Relaxed structures from a DFT study of O on S's site in free-standing monolayer GeS (puckered)

They can include metastable forms and reference structures, such as a clean host or a free molecule. Learned potentials proposed many of the starting structures, and made any amorphous part.

A slab (Ge50OS49, charge +2), relaxed in r2SCAN+rVV10:
100
Lattice="17.6653 0 0 0 23.0312 0 0 0 19" pbc="T T F"
S 1.697 21.554 7.946
Ge 3.627 0.159 7.979
Ge 0.013 4.601 7.952
Ge 3.583 4.56 8.001
Ge 0.001 9.135 8.023
Ge 3.572 9.123 8.023
Ge 17.591 18.207 7.999
Ge 7.162 0.042 8.083
Ge 7.101 4.502 8.071
Ge 10.632 4.502 8.093
Ge 14.14 4.531 8.068
Ge 7.093 9.086 8.054
Ge 10.606 9.073 8.075
Ge 14.106 9.121 8.054
Ge -0.002 13.696 8.057
Ge 3.548 13.71 8.062
Ge 14.099 13.724 8.089
Ge 7.056 13.754 8.08
Ge 10.573 13.761 8.094
Ge 3.458 18.411 8.092
Ge 10.678 0.031 8.211
S 1.774 2.965 8.236
Ge 14.125 18.347 8.161
Ge 7.036 18.54 8.182
Ge 10.594 18.473 8.178
Ge 14.183 0.155 8.342
S 15.95 2.919 8.29
S 1.787 7.527 8.309
S 15.89 7.526 8.339
S 5.301 21.496 8.318
S 5.3 2.883 8.355
S 8.866 2.891 8.419
S 12.419 2.881 8.441
S 5.318 7.486 8.355
S 8.845 7.456 8.381
S 12.38 7.47 8.402
S 1.779 12.109 8.359
S 5.317 12.125 8.381
S 12.327 12.141 8.411
S 15.881 12.121 8.375
S 8.813 12.157 8.41
S 1.77 16.749 8.387
S 15.85 16.662 8.39
S 12.34 16.811 8.458
S 5.233 16.942 8.515
S 8.786 16.917 8.489
S 8.896 21.447 8.475
S 12.496 21.485 8.581
S 16.008 21.492 8.806
Ge 0.241 22.46 9.413
O 0.123 1.054 10.065
Ge 1.532 20.545 10.242
S 3.404 0.647 10.308
S 3.53 5.196 10.318
S 0.025 5.251 10.268
S 0.006 9.798 10.339
S 3.546 9.792 10.34
S 7.052 0.67 10.411
S 7.063 5.172 10.374
S 10.622 5.181 10.397
S 14.193 5.175 10.383
S 7.074 9.783 10.362
S 10.588 9.789 10.377
S 14.124 9.809 10.364
S 0.007 14.386 10.386
S 3.534 14.411 10.386
S 14.105 14.411 10.416
S 7.032 14.505 10.395
S 10.555 14.489 10.406
S 17.637 18.91 10.388
S 10.651 0.71 10.521
Ge 1.675 2.322 10.519
S 14.105 18.989 10.519
S 10.602 19.162 10.501
S 6.983 19.281 10.482
S 3.4 19.377 10.478
S 14.272 0.818 10.611
Ge 16.124 2.369 10.572
Ge 15.93 6.849 10.642
Ge 1.792 6.851 10.612
Ge 5.261 2.276 10.668
Ge 5.302 6.805 10.662
Ge 8.835 6.792 10.691
Ge 12.399 6.792 10.708
Ge 1.778 11.391 10.669
Ge 5.311 11.389 10.685
Ge 8.825 11.395 10.708
Ge 12.346 11.401 10.71
Ge 15.9 11.401 10.682
Ge 1.763 15.97 10.718
Ge 15.892 15.96 10.717
Ge 5.325 21.021 10.658
Ge 8.838 2.3 10.753
Ge 12.38 2.403 10.795
Ge 5.252 16.034 10.791
Ge 12.346 16.036 10.763
Ge 8.8 16.1 10.768
Ge 8.851 20.812 10.796
Ge 12.389 20.711 10.862
Ge 15.846 20.429 11.054

A slab (Ge50OS49, charge +2), relaxed in r2SCAN+rVV10:
100
Lattice="17.6653 0 0 0 23.0312 0 0 0 19" pbc="T T F"
S 1.702 21.867 7.771
Ge 3.686 0.272 7.992
Ge 0.011 4.604 8.13
Ge 7.162 0.023 8.16
Ge 3.582 4.612 8.196
Ge 3.432 18.349 8.236
Ge 10.676 0.014 8.315
Ge 10.657 4.519 8.277
Ge 14.164 4.52 8.251
Ge 7.127 4.574 8.268
Ge 3.57 9.143 8.302
Ge 7.099 9.108 8.329
Ge 10.619 9.099 8.345
Ge 14.114 9.142 8.328
Ge 0.001 9.156 8.302
Ge 7.016 18.503 8.339
Ge 14.207 0.085 8.432
S 15.968 2.898 8.438
S 1.785 2.984 8.372
Ge 3.541 13.718 8.367
Ge 14.103 13.738 8.385
Ge 17.654 13.71 8.374
Ge 7.052 13.759 8.362
Ge 10.572 13.771 8.375
Ge 17.596 18.239 8.352
Ge 14.12 18.353 8.409
Ge 10.583 18.451 8.372
S 5.293 21.497 8.371
S 5.328 2.964 8.505
S 8.874 2.925 8.563
S 12.434 2.873 8.582
S 1.785 7.546 8.565
S 5.321 7.508 8.61
S 8.858 7.482 8.637
S 12.389 7.49 8.65
S 15.895 7.545 8.59
S 8.893 21.429 8.579
S 1.771 12.127 8.664
S 5.309 12.136 8.679
S 15.882 12.134 8.683
S 8.813 12.167 8.698
S 12.331 12.158 8.701
S 1.738 16.738 8.663
S 15.861 16.694 8.71
S 12.343 16.81 8.712
S 5.21 16.91 8.729
S 8.776 16.896 8.706
S 12.486 21.453 8.699
S 16.046 21.405 8.914
Ge 0.32 22.408 9.323
O 0.15 0.929 10.146
S 3.431 0.649 10.343
S 7.049 0.663 10.489
S 0.027 5.212 10.461
S 3.531 5.179 10.529
S 3.343 19.445 10.538
S 10.651 0.69 10.626
Ge 1.66 2.243 10.626
S 14.203 5.137 10.574
S 7.081 5.175 10.592
S 10.64 5.151 10.596
S 0.005 9.795 10.629
S 3.545 9.789 10.628
S 7.077 9.782 10.645
S 14.125 9.807 10.649
S 6.944 19.315 10.604
S 14.289 0.74 10.702
Ge 16.182 2.244 10.691
S 10.595 9.794 10.655
S 0.003 14.407 10.706
S 3.53 14.431 10.689
S 14.094 14.43 10.709
S 7.027 14.527 10.668
S 10.547 14.517 10.681
S 14.082 19.058 10.747
S 10.572 19.191 10.674
Ge 1.464 20.571 10.729
Ge 5.287 21.073 10.712
Ge 5.266 2.27 10.793
S 17.608 18.933 10.793
Ge 8.837 2.28 10.877
Ge 12.408 2.348 10.921
Ge 12.418 6.75 10.938
Ge 1.783 6.813 10.853
Ge 5.303 6.787 10.905
Ge 8.863 6.773 10.935
Ge 15.936 6.8 10.874
Ge 8.812 20.843 10.914
Ge 1.776 11.383 10.971
Ge 5.313 11.382 10.98
Ge 8.829 11.396 10.994
Ge 12.351 11.403 10.999
Ge 15.898 11.392 10.985
Ge 1.761 15.988 11.005
Ge 15.874 15.972 11.037
Ge 5.253 16.067 11.032
Ge 8.792 16.139 11.004
Ge 12.336 16.069 11.026
Ge 12.342 20.766 11.008
Ge 15.802 20.545 11.229

A slab (Ge50OS49, charge +2, net moment 2 μB), relaxed in r2SCAN+rVV10:
100
Lattice="17.6653 0 0 0 23.0312 0 0 0 19" pbc="T T F"
S 1.645 22.218 7.602
Ge 0.016 4.541 8.017
Ge 7.164 0.104 8.101
Ge 3.547 4.546 8.092
Ge 7.087 4.486 8.116
Ge 10.671 4.489 8.117
Ge 14.195 4.486 8.106
Ge 3.557 9.136 8.065
Ge 7.086 9.087 8.069
Ge 10.604 9.073 8.074
Ge 14.122 9.13 8.071
Ge 0.003 9.155 8.067
Ge 3.524 13.756 8.086
Ge 7.038 13.765 8.052
Ge 10.568 13.773 8.062
Ge 14.111 13.767 8.089
Ge 17.654 13.773 8.119
Ge 3.387 18.428 8.051
Ge 6.981 18.467 8.089
Ge 10.57 18.456 8.138
Ge 3.574 0.103 8.234
Ge 14.128 18.419 8.227
Ge 10.722 23.021 8.178
S 5.28 21.554 8.28
Ge 14.336 22.978 8.275
S 1.783 2.942 8.354
S 5.279 2.872 8.441
S 15.972 2.876 8.363
S 1.778 7.549 8.375
S 5.311 7.508 8.406
S 8.844 7.466 8.414
S 12.384 7.499 8.424
S 15.899 7.551 8.39
S 1.755 12.16 8.407
S 5.296 12.152 8.386
S 8.808 12.176 8.388
S 12.333 12.177 8.394
S 15.881 12.173 8.416
S 8.767 16.888 8.429
Ge 17.656 18.427 8.394
S 8.88 2.907 8.456
S 12.445 2.875 8.46
S 1.724 16.782 8.527
S 12.333 16.842 8.468
S 15.892 16.816 8.546
S 5.198 16.901 8.452
S 8.868 21.475 8.451
S 12.485 21.41 8.563
S 16.127 21.367 8.809
Ge 0.506 22.206 9.576
O 0.126 0.92 10.134
S 0.021 5.253 10.331
S 3.336 19.41 10.294
S 7.067 0.682 10.44
S 3.534 5.226 10.396
S 7.067 5.181 10.414
S 10.64 5.191 10.417
S 14.19 5.2 10.41
S 3.541 9.839 10.371
S 7.075 9.825 10.363
S 10.587 9.833 10.364
S 17.661 9.849 10.377
S 14.115 9.855 10.373
S 3.541 14.431 10.403
S 17.655 14.439 10.448
S 7.021 14.519 10.353
S 10.536 14.504 10.365
S 14.079 14.451 10.4
S 10.531 19.147 10.45
S 6.939 19.245 10.373
S 3.402 0.617 10.453
S 10.678 0.679 10.489
S 14.293 0.668 10.542
Ge 16.208 2.139 10.625
Ge 1.548 2.214 10.629
S 14.051 19.019 10.57
Ge 5.307 6.822 10.715
Ge 8.853 6.786 10.722
Ge 12.413 6.798 10.732
Ge 15.929 6.844 10.695
Ge 1.772 6.855 10.681
Ge 1.771 11.44 10.708
Ge 5.31 11.433 10.69
Ge 8.823 11.432 10.688
Ge 12.342 11.44 10.694
Ge 15.889 11.443 10.714
Ge 5.247 16.084 10.737
Ge 8.777 16.105 10.714
Ge 5.191 20.886 10.65
Ge 5.291 2.281 10.755
Ge 8.886 2.274 10.78
Ge 12.47 2.293 10.79
Ge 1.778 16.007 10.812
Ge 15.863 16.001 10.826
Ge 12.319 16.057 10.753
S 17.595 18.908 10.787
Ge 8.773 20.769 10.752
Ge 12.327 20.694 10.854
Ge 15.81 20.51 11.075
Ge 1.551 20.529 11.398

A slab (Ge50OS49, charge +2), relaxed in r2SCAN+rVV10:
100
Lattice="17.6653 0 0 0 23.0312 0 0 0 19" pbc="T T F"
Ge 0.001 4.593 8.046
Ge 3.547 4.57 8.138
Ge 14.12 4.568 8.135
Ge 3.517 22.92 8.085
Ge 14.149 22.919 8.087
Ge -0.001 0.066 8.151
Ge 7.066 4.528 8.176
Ge 10.601 4.527 8.174
Ge 0.002 9.188 8.243
Ge 0.001 18.337 8.219
Ge 3.522 18.352 8.232
Ge 7.067 18.36 8.248
Ge 14.145 18.353 8.236
Ge 7.056 22.959 8.156
Ge 10.611 22.958 8.157
S 1.761 2.984 8.342
S 15.908 2.983 8.34
Ge 3.549 9.177 8.257
Ge 7.071 9.153 8.278
Ge 10.595 9.152 8.276
Ge 14.119 9.177 8.253
Ge 0.001 13.767 8.305
Ge 3.542 13.765 8.311
Ge 7.071 13.766 8.323
Ge 10.596 13.767 8.323
Ge 14.125 13.767 8.311
Ge 10.6 18.36 8.251
S 5.286 2.941 8.467
S 8.833 2.932 8.499
S 12.381 2.94 8.465
S 1.774 7.59 8.534
S 15.894 7.59 8.531
S 12.369 21.35 8.488
S 1.711 21.416 8.51
S 5.298 21.351 8.485
S 8.834 21.384 8.525
S 15.955 21.414 8.512
S 8.833 7.55 8.585
S 5.3 7.563 8.578
S 12.367 7.562 8.572
S 1.772 12.177 8.638
S 15.895 12.178 8.637
S 1.77 16.752 8.602
S 5.296 16.781 8.619
S 8.834 16.777 8.628
S 12.371 16.782 8.622
S 15.897 16.752 8.604
S 5.308 12.175 8.654
S 8.833 12.176 8.661
S 12.359 12.176 8.651
O 0 0.921 9.914
S 3.444 0.631 10.358
S 14.222 0.633 10.359
S 0.001 5.223 10.39
S 7.029 0.656 10.453
S 10.638 0.657 10.455
S 3.51 5.199 10.469
S 7.058 5.202 10.493
S 10.611 5.202 10.49
S 14.157 5.199 10.466
S 0.001 19.092 10.504
S 3.511 19.132 10.519
S 7.058 19.128 10.534
S 10.608 19.128 10.538
S 14.156 19.132 10.523
Ge 1.492 2.069 10.565
Ge 16.174 2.07 10.564
S 0.001 9.844 10.565
S 3.534 9.841 10.578
S 7.068 9.832 10.593
S 10.6 9.832 10.591
S 14.133 9.841 10.574
S 0.001 14.481 10.606
S 3.536 14.486 10.612
S 7.065 14.497 10.622
S 10.601 14.496 10.622
S 14.131 14.484 10.612
Ge 5.216 2.236 10.765
Ge 8.833 2.224 10.802
Ge 12.45 2.239 10.765
Ge 1.751 6.799 10.814
Ge 15.916 6.799 10.811
Ge 1.738 20.719 10.814
Ge 5.281 20.727 10.81
Ge 8.833 20.718 10.842
Ge 12.386 20.727 10.813
Ge 15.93 20.719 10.817
Ge 5.279 6.779 10.859
Ge 8.834 6.781 10.867
Ge 12.389 6.78 10.854
Ge 1.766 11.43 10.934
Ge 5.301 11.423 10.948
Ge 12.366 11.423 10.945
Ge 15.9 11.43 10.932
Ge 1.765 16.082 10.918
Ge 5.294 16.089 10.932
Ge 8.834 16.091 10.939
Ge 12.373 16.087 10.934
Ge 15.902 16.081 10.919
Ge 8.834 11.419 10.954

A slab (Ge50OS49), relaxed in r2SCAN+rVV10:
100
Lattice="17.6653 0 0 0 23.0312 0 0 0 19" pbc="T T F"
Ge 0.002 4.599 8.079
Ge 3.523 22.929 8.126
Ge 14.144 22.928 8.124
Ge 0 0.06 8.165
Ge 7.069 4.543 8.204
Ge 10.599 4.543 8.204
Ge 3.548 4.577 8.169
Ge 14.12 4.578 8.169
Ge 7.057 22.966 8.201
Ge 10.609 22.966 8.201
S 1.761 2.978 8.345
S 15.908 2.978 8.341
Ge 0.001 9.189 8.26
Ge 3.55 9.181 8.274
Ge 7.071 9.158 8.296
Ge 10.597 9.157 8.295
Ge 14.118 9.18 8.273
Ge 0.001 13.771 8.307
Ge 3.543 13.772 8.314
Ge 7.07 13.776 8.326
Ge 10.597 13.776 8.326
Ge 14.125 13.772 8.314
Ge 0.001 18.355 8.257
Ge 3.52 18.378 8.278
Ge 7.068 18.384 8.291
Ge 10.599 18.383 8.291
Ge 14.147 18.376 8.278
S 5.287 2.938 8.46
S 8.834 2.929 8.492
S 12.381 2.938 8.459
S 1.775 7.579 8.527
S 15.893 7.578 8.527
S 5.298 21.343 8.502
S 12.368 21.342 8.501
S 1.712 21.41 8.523
S 8.833 21.375 8.541
S 15.954 21.409 8.524
S 8.834 7.542 8.575
S 5.3 7.551 8.568
S 12.367 7.551 8.567
S 1.772 12.165 8.607
S 5.308 12.164 8.622
S 8.834 12.167 8.63
S 12.359 12.164 8.622
S 15.895 12.166 8.606
S 1.77 16.754 8.594
S 5.293 16.787 8.613
S 8.833 16.776 8.618
S 12.374 16.786 8.613
S 15.897 16.754 8.594
O 0 0.913 9.92
S 3.445 0.632 10.394
S 14.222 0.633 10.392
S 0.001 5.216 10.413
S 7.029 0.658 10.493
S 10.638 0.659 10.493
S 3.51 5.193 10.492
S 7.059 5.197 10.519
S 10.61 5.198 10.519
S 14.158 5.193 10.493
S 0.001 19.083 10.543
Ge 1.488 2.072 10.563
Ge 16.177 2.073 10.56
S 0.001 9.84 10.573
S 3.534 9.839 10.586
S 7.068 9.832 10.603
S 10.6 9.831 10.603
S 14.133 9.838 10.585
S 0.001 14.466 10.608
S 3.535 14.471 10.613
S 7.065 14.484 10.624
S 10.602 14.484 10.624
S 14.132 14.47 10.614
S 3.506 19.128 10.567
S 7.059 19.115 10.58
S 10.609 19.115 10.58
S 14.16 19.127 10.566
Ge 8.833 2.245 10.796
Ge 5.219 2.256 10.758
Ge 12.447 2.257 10.757
Ge 1.752 6.81 10.804
Ge 5.281 6.793 10.85
Ge 12.387 6.793 10.849
Ge 15.916 6.81 10.804
Ge 1.733 20.726 10.827
Ge 5.285 20.735 10.825
Ge 12.382 20.735 10.825
Ge 15.934 20.726 10.828
Ge 8.834 6.796 10.857
Ge 1.767 11.445 10.9
Ge 5.301 11.442 10.914
Ge 8.834 11.439 10.921
Ge 12.367 11.441 10.914
Ge 15.9 11.445 10.899
Ge 1.766 16.079 10.9
Ge 5.293 16.089 10.915
Ge 8.834 16.094 10.919
Ge 12.374 16.089 10.915
Ge 15.901 16.079 10.9
Ge 8.833 20.724 10.856

A slab (Ge50OS49), relaxed in r2SCAN+rVV10:
100
Lattice="17.6653 0 0 0 23.0312 0 0 0 19" pbc="T T F"
Ge 17.662 4.585 8.09
Ge 3.519 22.917 8.125
Ge 14.139 22.917 8.124
Ge 17.661 0.048 8.165
Ge 7.064 4.53 8.215
Ge 10.594 4.53 8.214
Ge 3.542 4.563 8.18
Ge 14.116 4.563 8.179
Ge 17.662 18.343 8.243
Ge 7.053 22.957 8.203
Ge 10.604 22.957 8.202
Ge 7.066 9.138 8.292
Ge 10.592 9.138 8.292
Ge 3.546 9.161 8.27
Ge 14.112 9.161 8.27
Ge 17.662 9.17 8.256
Ge 3.538 13.755 8.296
Ge 7.065 13.759 8.31
Ge 10.592 13.76 8.31
Ge 14.12 13.755 8.296
Ge 17.662 13.754 8.289
Ge 3.516 18.365 8.265
Ge 7.063 18.371 8.278
Ge 10.594 18.371 8.278
Ge 14.142 18.365 8.263
S 1.756 2.964 8.354
S 15.902 2.964 8.354
S 5.282 2.924 8.47
S 8.829 2.915 8.501
S 12.376 2.925 8.468
S 1.77 7.56 8.53
S 15.888 7.56 8.53
S 5.295 21.331 8.498
S 12.362 21.331 8.497
S 1.708 21.396 8.517
S 8.829 21.364 8.537
S 15.949 21.396 8.516
S 5.296 7.532 8.571
S 8.829 7.523 8.578
S 12.362 7.532 8.571
S 1.768 12.149 8.591
S 5.304 12.148 8.608
S 12.354 12.148 8.608
S 15.89 12.149 8.591
S 8.829 12.151 8.616
S 1.766 16.742 8.576
S 15.892 16.742 8.575
S 5.289 16.774 8.597
S 8.829 16.763 8.602
S 12.369 16.774 8.596
O 17.661 0.897 9.924
S 3.439 0.614 10.396
S 14.218 0.614 10.395
S 17.662 5.204 10.423
S 7.024 0.642 10.497
S 10.633 0.642 10.496
S 3.505 5.181 10.503
S 7.053 5.184 10.529
S 10.604 5.184 10.528
S 14.153 5.181 10.502
S 17.661 19.066 10.53
Ge 1.484 2.053 10.57
Ge 16.172 2.053 10.57
S 3.529 9.828 10.58
S 7.063 9.821 10.597
S 10.595 9.821 10.597
S 14.129 9.828 10.579
S 17.662 9.83 10.568
S 3.53 14.456 10.595
S 7.06 14.47 10.608
S 10.598 14.47 10.607
S 14.128 14.456 10.595
S 17.662 14.452 10.589
S 3.501 19.111 10.555
S 7.054 19.097 10.569
S 10.603 19.097 10.568
S 14.156 19.11 10.553
Ge 5.214 2.238 10.766
Ge 8.829 2.229 10.803
Ge 12.443 2.238 10.764
Ge 1.747 6.799 10.81
Ge 15.911 6.799 10.809
Ge 1.728 20.709 10.82
Ge 5.281 20.716 10.82
Ge 8.829 20.705 10.849
Ge 12.377 20.716 10.819
Ge 15.929 20.708 10.819
Ge 5.276 6.781 10.856
Ge 8.829 6.785 10.863
Ge 12.382 6.781 10.855
Ge 1.762 11.436 10.887
Ge 5.297 11.432 10.903
Ge 8.829 11.428 10.91
Ge 12.362 11.432 10.902
Ge 15.895 11.436 10.887
Ge 1.761 16.065 10.881
Ge 5.288 16.074 10.898
Ge 8.829 16.08 10.902
Ge 12.369 16.074 10.897
Ge 15.897 16.065 10.88

A slab (Ge50OS49, charge +1, net moment 1 μB), relaxed in r2SCAN+rVV10:
100
Lattice="17.6653 0 0 0 23.0312 0 0 0 19" pbc="T T F"
Ge 0 4.606 8.079
Ge 3.519 22.933 8.099
Ge 14.147 22.934 8.102
Ge 0 0.074 8.157
Ge 7.067 4.544 8.206
Ge 10.6 4.544 8.207
Ge 3.546 4.582 8.169
Ge 14.12 4.582 8.171
Ge 0 18.353 8.206
Ge 3.52 18.371 8.223
Ge 7.067 18.378 8.237
Ge 10.6 18.378 8.238
Ge 14.146 18.371 8.225
Ge 7.056 22.972 8.171
Ge 10.611 22.972 8.173
Ge 7.071 9.149 8.29
Ge 10.596 9.149 8.29
Ge 0 9.183 8.253
Ge 3.55 9.173 8.267
Ge 14.117 9.174 8.268
Ge 0 13.762 8.27
Ge 3.542 13.762 8.277
Ge 7.07 13.764 8.29
Ge 10.597 13.764 8.291
Ge 14.125 13.762 8.278
S 1.76 2.988 8.352
S 15.906 2.988 8.353
S 5.286 2.947 8.473
S 8.834 2.938 8.506
S 12.381 2.947 8.475
S 1.774 7.581 8.543
S 15.893 7.581 8.544
S 1.712 21.42 8.505
S 5.298 21.354 8.478
S 8.834 21.388 8.517
S 12.369 21.354 8.481
S 15.954 21.42 8.506
S 8.833 7.542 8.595
S 5.301 7.553 8.586
S 12.366 7.553 8.587
S 1.772 12.165 8.596
S 5.309 12.164 8.613
S 8.833 12.166 8.622
S 12.358 12.164 8.614
S 15.895 12.165 8.597
S 1.77 16.757 8.558
S 5.295 16.789 8.577
S 8.833 16.782 8.586
S 12.371 16.788 8.579
S 15.896 16.757 8.558
O 0 0.921 9.92
S 3.445 0.631 10.374
S 14.222 0.631 10.376
S 0.001 5.221 10.42
S 7.029 0.655 10.469
S 10.637 0.655 10.471
S 3.51 5.197 10.498
S 7.057 5.2 10.524
S 10.609 5.201 10.524
S 14.157 5.197 10.5
S 0.001 19.081 10.495
S 3.509 19.125 10.514
S 7.059 19.12 10.527
S 10.608 19.12 10.528
S 14.157 19.125 10.516
Ge 1.492 2.071 10.568
Ge 16.175 2.071 10.57
S 7.067 9.843 10.595
S 10.599 9.843 10.596
S 0.001 9.852 10.566
S 3.534 9.85 10.578
S 14.133 9.851 10.579
S 0.001 14.477 10.567
S 3.536 14.481 10.573
S 7.065 14.494 10.585
S 10.601 14.494 10.586
S 14.131 14.481 10.574
Ge 5.218 2.243 10.767
Ge 8.833 2.23 10.804
Ge 12.448 2.244 10.769
Ge 1.751 6.808 10.824
Ge 15.916 6.808 10.824
Ge 1.735 20.715 10.805
Ge 5.282 20.725 10.799
Ge 8.833 20.717 10.828
Ge 12.384 20.725 10.801
Ge 15.932 20.715 10.806
Ge 5.279 6.789 10.87
Ge 8.833 6.791 10.879
Ge 12.387 6.789 10.871
Ge 5.3 11.447 10.912
Ge 8.833 11.443 10.921
Ge 12.366 11.447 10.913
Ge 1.767 11.452 10.897
Ge 15.9 11.452 10.897
Ge 1.765 16.084 10.868
Ge 5.293 16.092 10.884
Ge 8.833 16.096 10.891
Ge 12.373 16.092 10.886
Ge 15.902 16.084 10.868

A slab (Ge50OS49, charge +1, net moment 1 μB), relaxed in r2SCAN+rVV10:
100
Lattice="17.6653 0 0 0 23.0312 0 0 0 19" pbc="T T F"
S 1.535 22.17 7.55
Ge 3.591 0.182 7.855
Ge 0.006 4.562 8.126
Ge 7.086 22.914 8.106
Ge 14.197 4.475 8.238
Ge 3.559 4.602 8.192
Ge 10.666 4.489 8.255
Ge 7.111 4.556 8.252
Ge 7.094 9.132 8.314
Ge 10.618 9.124 8.325
Ge -0.001 9.189 8.308
Ge 3.556 9.171 8.3
Ge 14.124 9.168 8.322
Ge 3.375 18.427 8.273
Ge 7.001 18.472 8.347
Ge 10.696 22.939 8.274
S 15.98 2.872 8.449
S 1.79 2.99 8.366
Ge 3.525 13.785 8.378
Ge 7.044 13.795 8.35
Ge 10.576 13.802 8.375
Ge 14.115 13.795 8.399
Ge 17.652 13.8 8.419
Ge 10.584 18.412 8.385
S 5.273 21.372 8.38
Ge 14.332 22.909 8.376
S 8.867 2.92 8.535
S 5.318 2.98 8.492
Ge 14.124 18.381 8.474
S 12.437 2.863 8.555
S 5.316 7.548 8.606
S 8.856 7.517 8.627
S 12.387 7.528 8.631
S 1.778 7.583 8.576
S 15.899 7.579 8.594
Ge 17.647 18.41 8.627
S 8.881 21.362 8.575
S 1.759 12.187 8.682
S 5.298 12.18 8.665
S 8.809 12.2 8.673
S 12.339 12.196 8.68
S 15.886 12.191 8.697
S 12.34 16.794 8.743
S 5.2 16.915 8.698
S 8.779 16.858 8.698
S 12.476 21.35 8.693
S 1.72 16.767 8.786
S 15.89 16.787 8.81
S 16.091 21.292 8.939
Ge 0.544 22.136 9.518
O 0.153 0.851 10.132
S 3.415 0.567 10.238
S 7.029 0.626 10.41
S 0.025 5.218 10.461
S 3.533 5.211 10.525
S 3.329 19.41 10.484
S 10.651 0.648 10.562
S 14.297 0.642 10.621
Ge 1.619 2.108 10.61
S 7.083 5.195 10.569
S 10.639 5.163 10.563
S 14.194 5.158 10.551
S 0.001 9.845 10.627
S 3.543 9.839 10.616
S 7.074 9.827 10.619
S 10.593 9.84 10.626
S 14.121 9.849 10.635
S 7.017 14.545 10.645
S 6.955 19.233 10.613
Ge 16.281 2.059 10.686
Ge 5.208 2.171 10.746
S 14.09 14.448 10.714
S 17.661 14.448 10.745
S 3.545 14.457 10.687
S 10.54 14.496 10.679
S 10.545 19.146 10.678
Ge 5.183 20.925 10.715
Ge 8.819 2.208 10.826
S 14.051 19.029 10.798
Ge 12.463 2.252 10.871
Ge 1.769 6.812 10.859
Ge 5.302 6.796 10.895
Ge 8.869 6.771 10.914
Ge 12.419 6.751 10.911
Ge 15.937 6.792 10.871
Ge 8.775 20.772 10.899
Ge 1.772 11.434 10.969
Ge 5.309 11.429 10.953
Ge 8.826 11.433 10.959
Ge 12.353 11.443 10.968
Ge 15.893 11.438 10.982
Ge 5.246 16.126 10.988
Ge 8.79 16.125 10.987
Ge 12.326 16.063 11.038
S 17.599 18.946 10.998
Ge 12.334 20.719 11.008
Ge 1.776 16.039 11.072
Ge 15.867 16.021 11.098
Ge 15.812 20.552 11.228
Ge 1.541 20.65 11.45

A slab (Ge50OS49, charge +2), relaxed in HSE06:
100
Lattice="17.7165 0 0 0 23.2662 0 0 0 19" pbc="T T F"
Ge 17.643 18.396 7.938
Ge 3.633 0.216 8.001
Ge 3.598 4.626 8.028
Ge 0.017 4.674 7.975
Ge 0.001 9.217 8.007
Ge 3.584 9.21 8.01
Ge 7.114 9.174 8.045
Ge 14.145 9.198 8.041
Ge 3.557 13.843 8.017
Ge 17.713 13.825 8.004
Ge 7.077 13.885 8.037
Ge 10.602 13.895 8.048
Ge 14.141 13.859 8.038
S 1.674 21.837 7.965
Ge 7.194 0.106 8.116
Ge 7.121 4.56 8.095
Ge 10.657 4.569 8.123
Ge 14.177 4.609 8.101
Ge 10.638 9.154 8.066
Ge 3.471 18.621 8.086
Ge 14.16 18.554 8.127
Ge 10.619 18.698 8.168
Ge 7.051 18.778 8.188
Ge 10.72 0.092 8.252
S 1.782 3.04 8.259
S 15.993 2.998 8.32
S 1.793 7.614 8.311
S 15.937 7.61 8.343
S 1.784 12.243 8.324
S 15.925 12.254 8.336
S 15.892 16.865 8.348
S 5.321 21.794 8.324
Ge 14.23 0.218 8.394
S 5.315 2.938 8.383
S 8.87 7.546 8.392
S 5.335 7.579 8.362
S 12.415 7.551 8.415
S 5.33 12.262 8.353
S 8.84 12.293 8.382
S 12.363 12.281 8.378
S 1.78 16.953 8.361
S 12.366 17.026 8.43
S 8.89 2.953 8.458
S 12.453 2.956 8.472
S 5.251 17.17 8.523
S 8.803 17.152 8.484
S 8.934 21.739 8.491
S 12.541 21.78 8.619
S 16.046 21.78 8.869
Ge 0.24 22.716 9.486
O 0.145 1.085 10.09
Ge 1.531 20.771 10.169
S 3.418 0.697 10.328
S 0.029 5.337 10.287
S 3.544 5.285 10.337
S 0.005 9.922 10.309
S 3.555 9.918 10.315
S 7.094 9.913 10.34
S 14.166 9.934 10.335
S 0.001 14.55 10.322
S 3.538 14.579 10.333
S 7.054 14.674 10.34
S 10.585 14.665 10.347
S 17.693 19.139 10.318
S 7.071 0.715 10.446
S 7.081 5.257 10.39
S 10.65 5.267 10.422
S 14.236 5.263 10.41
S 10.621 9.917 10.352
S 14.146 14.586 10.354
Ge 1.669 2.36 10.537
S 14.148 19.205 10.485
S 10.636 19.404 10.486
S 3.4 19.647 10.475
S 7.003 19.556 10.476
S 10.684 0.776 10.56
Ge 16.163 2.457 10.6
Ge 1.802 6.942 10.616
Ge 15.982 6.941 10.649
Ge 1.781 11.518 10.633
Ge 15.947 11.528 10.642
S 14.31 0.912 10.656
Ge 5.276 2.324 10.694
Ge 5.318 6.896 10.669
Ge 8.855 6.88 10.702
Ge 12.432 6.88 10.723
Ge 5.324 11.516 10.656
Ge 8.852 11.523 10.678
Ge 12.385 11.529 10.675
Ge 1.759 16.13 10.678
Ge 15.939 16.127 10.665
Ge 12.382 16.208 10.718
Ge 8.825 16.265 10.739
Ge 5.343 21.302 10.657
Ge 8.86 2.355 10.79
Ge 12.404 2.485 10.826
Ge 5.266 16.187 10.772
Ge 8.888 21.065 10.799
Ge 12.437 20.928 10.872
Ge 15.902 20.621 11.062
